Relaxed structures from a DFT study of a vacancy of Ga in GaAs (F-43m)

They can include metastable forms, forms that only their symmetry keeps from distorting, and reference structures, such as a clean host or a free molecule. Many lattices were held, and may come from another functional. Learned potentials proposed many of the starting structures, and made any amorphous part.

A supercell with the defect (108 As and 107 Ga atoms, charge -1, net moment 2 μB), relaxed in HSE06:
215
Lattice="0 0 -17.0037 17.0042 0 0 0 -17.0043 0" pbc="T T T"
Ga 2.77 -14.226 -16.996
Ga 0.004 -5.654 -16.999
Ga 5.663 -5.663 -17.002
Ga 14.225 -2.771 -16.998
Ga 5.654 -0.004 -17
As 1.329 -15.718 -15.676
As 15.715 -1.332 -15.673
As 7.083 -15.589 -15.588
As 12.783 -15.576 -15.613
As 4.223 -12.781 -15.594
As 9.924 -12.758 -15.59
As 15.576 -12.783 -15.612
As 1.415 -9.925 -15.59
As 7.079 -9.928 -15.589
As 12.758 -9.924 -15.589
As 4.25 -7.087 -15.586
As 9.928 -7.079 -15.589
As 15.589 -7.083 -15.588
As 7.087 -4.25 -15.586
As 1.423 -4.246 -15.581
As 12.781 -4.223 -15.594
As 4.246 -1.423 -15.581
As 9.924 -1.414 -15.589
Ga 2.801 -16.986 -14.204
Ga 0.009 -14.226 -14.235
Ga 5.658 -14.176 -14.175
Ga 11.356 -14.183 -14.187
Ga 14.183 -11.356 -14.187
Ga 2.828 -11.348 -14.176
Ga 8.505 -11.343 -14.175
Ga 0.001 -8.504 -14.173
Ga 5.667 -8.506 -14.172
Ga 11.343 -8.505 -14.175
Ga 2.831 -5.666 -14.172
Ga 8.506 -5.667 -14.172
Ga 14.176 -5.658 -14.175
Ga 5.666 -2.831 -14.172
Ga 11.347 -2.828 -14.176
Ga 16.987 -2.802 -14.202
Ga 8.504 -0.001 -14.173
Ga 14.225 -0.006 -14.234
As 4.244 -15.595 -12.761
As 9.926 -15.587 -12.761
As 15.592 -15.591 -12.765
As 1.41 -12.781 -12.781
As 7.083 -12.758 -12.758
As 12.756 -12.756 -12.759
As 4.248 -9.927 -12.756
As 9.92 -9.92 -12.756
As 15.587 -9.926 -12.761
As 1.418 -7.087 -12.754
As 7.086 -7.086 -12.754
As 12.757 -7.082 -12.759
As 4.252 -4.252 -12.752
As 9.927 -4.248 -12.756
As 15.594 -4.244 -12.76
As 1.423 -1.422 -12.759
As 7.087 -1.418 -12.754
As 12.781 -1.41 -12.781
Ga 11.353 -17.002 -11.352
Ga 17.002 -11.354 -11.352
Ga 2.829 -14.176 -11.346
Ga 8.504 -14.174 -11.341
Ga 14.176 -14.176 -11.345
Ga 5.666 -11.341 -11.338
Ga 11.34 -11.34 -11.342
Ga 2.832 -8.506 -11.337
Ga 8.503 -8.503 -11.338
Ga 14.174 -8.504 -11.342
Ga 0.002 -5.663 -11.341
Ga 5.667 -5.667 -11.337
Ga 11.341 -5.666 -11.338
Ga 2.831 -2.831 -11.339
Ga 8.506 -2.832 -11.337
Ga 14.176 -2.829 -11.346
Ga 0.004 -0.004 -11.35
Ga 5.663 -0.002 -11.341
As 1.415 -15.589 -9.921
As 7.082 -15.588 -9.922
As 12.757 -15.588 -9.921
As 4.245 -12.757 -9.922
As 9.918 -12.753 -9.922
As 15.588 -12.757 -9.921
As 1.415 -9.929 -9.925
As 7.083 -9.92 -9.921
As 12.753 -9.918 -9.922
As 4.25 -7.086 -9.918
As 9.92 -7.083 -9.921
As 15.588 -7.082 -9.922
As 1.418 -4.25 -9.918
As 7.086 -4.25 -9.918
As 12.757 -4.245 -9.922
As 4.25 -1.418 -9.918
As 9.928 -1.415 -9.925
As 15.589 -1.416 -9.921
Ga 8.503 -17.001 -8.501
Ga 14.177 -17.002 -8.498
Ga 5.662 -14.174 -8.5
Ga 11.337 -14.171 -8.504
Ga 17.002 -14.177 -8.498
Ga 2.829 -11.343 -8.499
Ga 8.501 -11.338 -8.503
Ga 14.171 -11.337 -8.504
Ga 5.666 -8.503 -8.501
Ga 11.338 -8.501 -8.503
Ga 17.001 -8.503 -8.501
Ga 2.832 -5.667 -8.498
Ga 8.503 -5.666 -8.501
Ga 14.174 -5.662 -8.5
Ga 0.001 -2.831 -8.5
Ga 5.667 -2.832 -8.498
Ga 11.343 -2.828 -8.499
Ga 2.831 -0.001 -8.5
As 4.243 -15.587 -7.077
As 9.922 -15.587 -7.082
As 15.587 -15.587 -7.075
As 1.414 -12.758 -7.08
As 7.082 -12.753 -7.086
As 12.752 -12.752 -7.093
As 4.248 -9.92 -7.084
As 9.918 -9.918 -7.086
As 15.587 -9.922 -7.082
As 1.415 -7.079 -7.076
As 7.083 -7.083 -7.084
As 12.753 -7.082 -7.086
As 4.248 -4.248 -7.077
As 9.92 -4.248 -7.084
As 15.587 -4.243 -7.077
As 1.414 -1.414 -7.079
As 7.079 -1.415 -7.076
As 12.758 -1.414 -7.08
Ga 5.652 -17.003 -5.65
Ga 11.347 -16.997 -5.657
Ga 8.5 -14.171 -5.668
Ga 14.165 -14.165 -5.66
Ga 5.662 -11.34 -5.664
Ga 11.336 -11.336 -5.668
Ga 16.997 -11.348 -5.656
Ga 2.829 -8.505 -5.661
Ga 8.501 -8.501 -5.667
Ga 14.171 -8.5 -5.668
Ga 5.666 -5.666 -5.663
Ga 11.34 -5.662 -5.664
Ga 17.002 -5.652 -5.651
Ga 2.828 -2.828 -5.656
Ga 8.505 -2.829 -5.661
Ga 2.816 -14.183 -5.648
Ga 14.183 -2.816 -5.648
Ga 0.001 -0.001 -5.645
As 9.911 -12.752 -4.252
As 7.082 -9.918 -4.251
As 12.752 -9.911 -4.252
As 9.918 -7.082 -4.251
As 1.392 -15.576 -4.22
As 7.083 -15.588 -4.247
As 12.763 -15.588 -4.241
As 4.245 -12.756 -4.248
As 15.588 -12.763 -4.241
As 1.414 -9.924 -4.246
As 4.245 -7.082 -4.247
As 15.588 -7.084 -4.247
As 1.41 -4.223 -4.223
As 7.082 -4.245 -4.247
As 12.756 -4.246 -4.248
As 4.222 -1.41 -4.223
As 9.924 -1.414 -4.247
As 15.576 -1.392 -4.221
Ga 8.506 -17.002 -2.828
Ga 14.243 -16.898 -2.761
Ga 5.659 -14.176 -2.828
Ga 11.344 -14.165 -2.839
Ga 16.898 -14.244 -2.76
Ga 2.816 -11.356 -2.822
Ga 8.5 -11.337 -2.833
Ga 14.165 -11.344 -2.839
Ga 5.662 -8.504 -2.83
Ga 11.336 -8.5 -2.833
Ga 17.002 -8.506 -2.828
Ga 2.829 -5.658 -2.828
Ga 8.504 -5.663 -2.83
Ga 14.176 -5.659 -2.829
Ga 0.008 -2.769 -2.777
Ga 5.658 -2.829 -2.828
Ga 11.356 -2.816 -2.822
Ga 2.769 -0.008 -2.777
As 4.24 -15.591 -1.413
As 9.928 -15.587 -1.417
As 1.392 -12.783 -1.428
As 7.083 -12.757 -1.417
As 12.763 -12.763 -1.417
As 4.243 -9.927 -1.417
As 9.922 -9.922 -1.417
As 15.587 -9.929 -1.417
As 1.416 -7.083 -1.416
As 7.082 -7.082 -1.417
As 12.757 -7.083 -1.417
As 4.244 -4.244 -1.409
As 9.926 -4.243 -1.417
As 15.591 -4.24 -1.414
As 7.083 -1.416 -1.416
As 12.782 -1.391 -1.429
As 1.328 -1.328 -1.284
As 15.767 -15.767 -1.236
Ga 14.243 -14.243 -0.107
Ga 8.506 -14.176 -0.002
Ga 0.001 -11.359 0.001
Ga 5.652 -11.353 -0.002
Ga 11.347 -11.347 -0.008
Ga 2.831 -8.504 0.001
Ga 8.503 -8.503 -0.003
Ga 14.176 -8.506 -0.002
Ga 11.353 -5.652 -0.002
Ga 2.801 -2.801 -0.019
Ga 8.504 -2.831 0.001
Ga 11.359 -0.001 0.001
